Relaxed surfaces of Zn16S15 (I-43m)

Miller indices refer to the conventional cell with roughly a = 10.7 Å. A slab's termination, or an adsorbate's site, needn't be the most stable one. Unless it was free, the lattice is the bulk crystal's, which may come from another functional.

A (110) slab (30 S and 32 Zn atoms), relaxed in r2SCAN with the first 30 atoms held:
62
Lattice="9.2055 0 0 -3.0685 8.6791 0 0 0 27.4078" pbc="T T F"
Zn 2.3 0.037 10.71
Zn -0.732 2.181 10.71
S 6.137 2.17 10.728
Zn 5.368 4.376 10.747
S 0 6.509 10.728
Zn 2.336 6.52 10.747
S 6.128 8.667 10.816
Zn 5.338 1.072 12.63
Zn 2.3 3.252 12.566
Zn -0.769 5.39 12.63
S 6.128 5.507 12.641
S 3.149 7.613 12.641
S 3.005 1.053 12.662
S -0.009 3.185 12.662
Zn 5.498 7.776 12.921
Zn 1.917 0 14.486
Zn -0.639 1.807 14.486
S 6.218 2.131 14.486
S 3.069 4.34 14.486
Zn 5.405 4.318 14.486
Zn 2.269 6.535 14.486
S -0.063 6.572 14.486
Zn 5.498 7.776 16.051
S 3.005 1.053 16.311
Zn 5.338 1.072 16.343
S -0.009 3.185 16.311
Zn -0.769 5.39 16.343
S 6.128 5.507 16.332
S 3.149 7.613 16.332
Zn 2.3 3.252 16.406
S 5.921 2.252 6.813
S 0.149 6.332 6.813
S 6.091 8.614 6.825
Zn 8.119 1.91 7.291
Zn -0.906 8.292 7.291
Zn 4.673 4.096 7.526
Zn 2.304 5.771 7.526
Zn 2.389 3.378 8.601
Zn 5.37 1.095 8.736
Zn -0.758 5.428 8.736
S 3.046 1.125 8.775
S 0.045 3.247 8.775
S 6.109 5.43 8.8
S 3.083 7.57 8.8
Zn 5.397 7.633 8.822
S 3.055 4.32 10.688
S 0.021 0.03 18.109
S 6.121 2.219 18.226
S 0.052 6.511 18.226
Zn 2.336 0.029 18.322
Zn -0.751 2.213 18.322
S 3.082 4.359 18.285
Zn 5.406 4.436 18.332
Zn 2.38 6.575 18.332
Zn 5.203 7.358 19.662
Zn 5.173 0.839 19.756
Zn 2.096 2.964 19.782
Zn -0.933 5.156 19.756
S 3.007 0.989 20.316
S -0.07 3.165 20.316
S 6.115 5.413 20.303
S 3.065 7.569 20.303

A (100) slab (30 S and 32 Zn atoms), relaxed in r2SCAN with the first 24 atoms held:
62
Lattice="10.6296 0 0 0 10.6296 0 0 0 27.6715" pbc="T T F"
Zn 4.208 4.208 12.285
Zn 6.421 6.421 12.285
Zn 6.673 1.331 12.536
Zn 1.358 1.358 12.51
Zn 9.298 3.957 12.536
Zn 1.331 6.673 12.536
Zn 3.957 9.298 12.536
Zn 9.272 9.272 12.51
S 5.3 2.72 13.773
S 2.72 5.3 13.773
S 7.91 5.33 13.773
S 5.33 7.91 13.773
S 8.034 0.015 13.898
S 10.615 2.595 13.898
S 0.015 8.034 13.898
S 2.595 10.615 13.898
Zn 3.983 1.358 15.135
Zn 1.358 3.983 15.135
Zn 9.272 6.646 15.135
Zn 6.646 9.272 15.135
Zn 6.673 3.957 15.162
Zn 3.957 6.673 15.162
Zn 9.523 1.107 15.387
Zn 1.107 9.523 15.387
Zn 1.298 1.298 8.117
Zn 9.332 9.332 8.117
S 7.803 0.182 8.245
S 10.448 2.827 8.245
S 0.182 7.803 8.245
S 2.827 10.448 8.245
Zn 9.157 1.473 9.839
Zn 1.473 9.157 9.839
Zn 3.672 0.963 9.991
Zn 0.963 3.672 9.991
Zn 9.667 6.958 9.991
Zn 6.958 9.667 9.991
S 0 0 11.005
S 2.709 2.709 11.05
S 7.921 7.921 11.05
S 7.872 2.757 11.124
S 2.757 7.872 11.124
S 5.315 0 11.161
S 0 5.315 11.161
S 5.315 0 16.511
S 2.557 2.557 16.547
S 0 5.315 16.511
S 8.072 8.072 16.547
S 8.024 2.606 16.622
S 2.606 8.024 16.622
S 5.315 5.315 16.667
Zn 6.278 1.643 17.68
Zn 8.987 4.352 17.68
Zn 1.643 6.278 17.68
Zn 4.352 8.987 17.68
Zn 3.842 3.842 17.833
Zn 6.788 6.788 17.833
S 5.133 2.488 19.426
S 2.488 5.133 19.426
S 8.141 5.497 19.426
S 5.497 8.141 19.426
Zn 6.613 4.017 19.554
Zn 4.017 6.613 19.554

A (110) slab (30 S and 32 Zn atoms), relaxed in r2SCAN with the first 30 atoms held:
62
Lattice="9.2055 0 0 -3.0685 8.6791 0 0 0 27.2226" pbc="T T F"
Zn 5.368 1.05 10.747
S 3.06 1.167 10.736
S 0.081 3.274 10.736
Zn -0.799 5.411 10.747
S 6.074 5.393 10.714
S 3.06 7.524 10.714
Zn 5.368 7.592 10.81
Zn 2.3 0.037 12.63
Zn -0.732 2.181 12.63
S 6.137 2.17 12.648
S 3.06 4.327 12.56
S 0 6.509 12.648
Zn 5.368 4.376 12.667
Zn 2.336 6.52 12.667
S 6.128 8.667 12.736
Zn 5.338 1.072 14.55
Zn 2.3 3.252 14.486
Zn -0.769 5.39 14.55
S 3.005 1.053 14.582
S -0.009 3.185 14.582
S 6.128 5.507 14.561
S 3.149 7.613 14.561
Zn 5.498 7.776 14.842
Zn 1.917 0 16.406
Zn -0.639 1.807 16.406
S 6.218 2.131 16.406
S 3.069 4.34 16.406
Zn 5.405 4.318 16.406
Zn 2.269 6.535 16.406
S -0.063 6.572 16.406
S 5.971 5.25 6.887
S 2.959 7.379 6.887
S 3.072 1.379 6.98
S 0.276 3.356 6.98
Zn 5.158 0.711 7.43
Zn -1.049 5.1 7.43
Zn 5.135 7.262 7.433
Zn 2.42 3.423 7.932
Zn 2.34 0.106 8.751
Zn -0.68 2.241 8.751
Zn 5.124 4.271 8.822
Zn 2.318 6.255 8.822
S 0.006 0.008 8.876
S 6.178 2.173 8.869
S -0.011 6.549 8.869
Zn 2.429 3.435 10.526
S 3.014 1.061 18.246
S -0.004 3.196 18.246
Zn 5.348 1.133 18.339
Zn -0.714 5.42 18.339
S 6.155 5.428 18.321
S 3.066 7.612 18.321
Zn 2.313 3.271 18.382
Zn 5.331 7.54 18.586
Zn 8.21 1.903 19.803
Zn 5.157 4.04 19.825
Zn 2.09 6.209 19.825
Zn -0.942 8.375 19.803
S 6.046 2.06 20.358
S 3 4.243 20.377
S -0.073 6.387 20.358
S 6.108 8.638 20.408

A (321) slab (60 S and 64 Zn atoms), relaxed in r2SCAN with the first 48 atoms held:
124
Lattice="9.2055 0 0 -3.0685 22.9627 0 0 0 24.7706" pbc="T T F"
S 3.06 22.512 10.5
S 3.005 5.319 10.642
Zn 5.338 5.326 10.605
S -0.063 11.131 10.559
Zn 2.269 11.096 10.571
S 6.128 16.728 10.551
Zn -0.769 16.823 10.619
Zn 5.368 22.593 10.585
S -0.063 14.714 11.248
S 6.218 3.309 11.315
S 3.069 9.021 11.29
Zn 5.405 9.001 11.297
Zn 2.269 14.742 11.273
Zn -0.732 20.506 11.269
S 6.137 20.502 11.29
Zn 8.567 3.555 11.527
Zn 5.498 12.78 11.644
Zn 2.3 1.205 12.032
S -0.009 1.319 12.005
S 6.218 6.934 12.013
S 3.149 12.719 11.962
Zn 2.3 18.481 11.97
Zn -0.639 6.628 12.119
S -0.009 18.469 12.087
Zn 1.917 4.921 12.71
Zn -0.769 10.621 12.7
S 6.128 10.728 12.652
S 3.069 16.402 12.71
Zn 5.405 16.418 12.724
Zn 2.3 22.127 12.672
S -0.009 22.094 12.785
S 6.128 14.311 13.341
S 3.005 2.93 13.4
Zn 5.338 2.895 13.412
S -0.009 8.527 13.392
Zn -0.769 14.392 13.426
Zn 5.338 20.087 13.446
Zn 2.3 8.622 13.46
S 3.005 20.08 13.483
S 6.137 0.82 14.131
Zn 8.473 0.8 14.138
S 3.005 6.513 14.089
Zn 5.338 6.541 14.114
S 0 12.301 14.131
Zn 2.336 12.305 14.11
S 6.218 18.071 14.156
Zn -0.639 18.316 14.368
Zn 8.567 4.579 14.485
S 5.896 15.308 6.731
S 2.873 3.98 6.782
S -0.034 9.845 6.861
Zn 4.956 3.907 7.355
Zn -1.246 15.374 7.431
Zn 2.043 9.713 7.457
S 5.944 19.209 7.546
S 6.087 1.961 7.578
S 3.007 7.688 7.58
Zn 4.603 21.105 7.581
S -0.315 13.361 7.71
Zn -1.148 19.329 8.106
Zn 8.184 2.054 8.247
Zn 5.107 7.882 8.173
Zn 1.832 13.315 8.221
S -0.144 17.256 8.331
S 6.094 22.956 8.321
S 6.058 5.773 8.352
S 3.236 11.557 8.43
Zn 2.52 21.048 8.671
Zn 2.14 0.004 8.843
Zn 5.252 15.567 8.769
Zn 2.391 3.831 8.923
Zn 8.234 5.737 8.883
Zn -0.686 9.518 8.939
Zn 2.029 17.166 8.891
S 0.113 20.953 9.041
S 2.979 15.146 9.078
S 6.169 9.598 9.152
S 0.039 3.756 9.268
Zn 5.489 11.891 9.282
Zn 5.441 1.642 9.782
Zn 2.326 7.358 9.756
Zn 5.373 18.83 9.763
S 3.032 18.909 9.839
S 3.1 1.714 9.905
Zn -1.208 13.039 9.851
S -0.001 7.416 9.968
S 6.205 4.5 14.85
Zn 5.452 10.459 14.834
S 3.089 10.254 14.928
S 0.029 16.082 14.923
Zn 2.384 16.177 14.902
S 6.137 21.725 14.923
Zn -0.708 21.767 14.939
S 0.166 2.532 15.369
S 6.214 8.253 15.426
S 3.192 14.004 15.45
Zn 2.54 2.374 15.663
Zn -0.594 8.129 15.652
Zn 5.574 13.912 15.65
Zn 2.657 19.647 15.729
S -0.069 5.986 16.212
Zn 5.36 0.305 16.338
Zn 2.217 6.002 16.291
Zn -0.826 11.785 16.339
Zn -1.112 19.634 16.347
Zn 5.409 17.612 16.392
S 3.062 0.291 16.478
S 6.095 11.86 16.465
S 3.068 17.603 16.515
Zn 5.165 3.69 16.741
Zn 2.012 9.405 16.771
Zn -0.999 15.205 16.784
Zn 7.911 2.388 16.923
Zn 5.18 20.871 16.878
Zn 4.759 7.983 16.963
Zn 1.749 13.726 16.998
S 3.037 4.041 17.17
S -0.115 9.772 17.187
S 6.067 15.562 17.167
S 3.023 21.284 17.241
S 6.44 19.275 17.797
S 2.912 7.676 17.947
S 6.102 2.008 17.95
S -0.104 13.475 17.975

A (211) slab (45 S and 48 Zn atoms), relaxed in r2SCAN with the first 47 atoms held:
93
Lattice="9.2055 0 0 0 15.0326 0 0 0 28.5878" pbc="T T F"
Zn 2.43 7.516 11.31
S 0.081 7.516 11.634
Zn 2.269 0 11.698
S 9.142 0 11.736
Zn 2.336 3.74 11.683
S 0 3.758 11.672
S 0 11.274 11.672
Zn 2.336 11.293 11.683
S 3.06 5.692 12.687
S 3.06 9.341 12.687
S 3.149 1.846 12.777
Zn 5.368 5.596 12.755
Zn 5.368 9.436 12.755
S 3.149 13.187 12.777
Zn 5.498 1.565 12.939
Zn 5.498 13.468 12.939
Zn 8.054 0 13.842
S 6.128 3.67 13.83
S 6.137 7.516 13.842
Zn 8.473 7.516 13.821
S 6.128 11.362 13.83
Zn 8.437 3.777 13.879
Zn 8.437 11.256 13.879
S 9.142 1.824 14.895
Zn 2.269 1.857 14.914
Zn 2.3 5.66 14.893
Zn 2.3 9.373 14.893
Zn 2.269 13.176 14.914
S 9.142 13.208 14.895
S 9.197 5.671 15.009
S 9.197 9.362 15.009
Zn 5.498 0 15.649
S 3.149 0 15.973
S 3.069 3.758 16.012
Zn 5.405 3.777 16.023
Zn 5.338 7.516 16.038
S 3.069 11.274 16.012
Zn 5.405 11.256 16.023
S 3.005 7.516 16.075
S 6.128 1.824 17.027
S 6.128 13.208 17.027
Zn 8.437 1.92 17.095
S 6.218 5.671 17.116
S 6.218 9.362 17.116
Zn 8.437 13.113 17.095
Zn 8.567 5.951 17.278
Zn 8.567 9.081 17.278
Zn 7.754 0 8.042
S 9.017 1.972 8.279
S 9.017 13.06 8.279
Zn 1.959 1.873 8.865
Zn 1.959 13.16 8.865
Zn 5.571 0 9.023
S 3.126 0 9.428
S 2.938 3.848 9.415
S 2.938 11.184 9.415
Zn 4.397 7.516 10.007
Zn 5.051 3.617 10.058
Zn 5.051 11.416 10.058
S 6.036 5.671 10.438
S 6.036 9.362 10.438
Zn 8.404 1.876 10.477
Zn 8.404 13.157 10.477
S 6.103 1.757 10.716
S 6.103 13.275 10.716
Zn 8.201 5.63 10.983
Zn 8.201 9.402 10.983
Zn 2.305 0 18.093
S 0.024 3.8 18.221
Zn 2.355 3.944 18.195
Zn 2.355 11.088 18.195
S 0.024 11.233 18.221
S 0.002 0 18.293
Zn 2.356 7.516 18.377
S 0.041 7.516 18.68
S 3.209 1.89 19.141
Zn 5.204 5.191 19.094
Zn 5.204 9.841 19.094
S 3.209 13.142 19.141
Zn 5.591 1.819 19.363
Zn 5.591 13.213 19.363
S 3.067 5.635 19.524
S 3.067 9.398 19.524
Zn 8.237 3.356 20.212
Zn 8.237 11.676 20.212
S 6.125 0 20.594
Zn 8.39 0 20.584
S 6.092 3.75 20.564
S 6.092 11.282 20.564
Zn 1.787 2.012 20.723
Zn 1.787 13.02 20.723
S 9.156 1.944 21.78
S 9.156 13.089 21.78
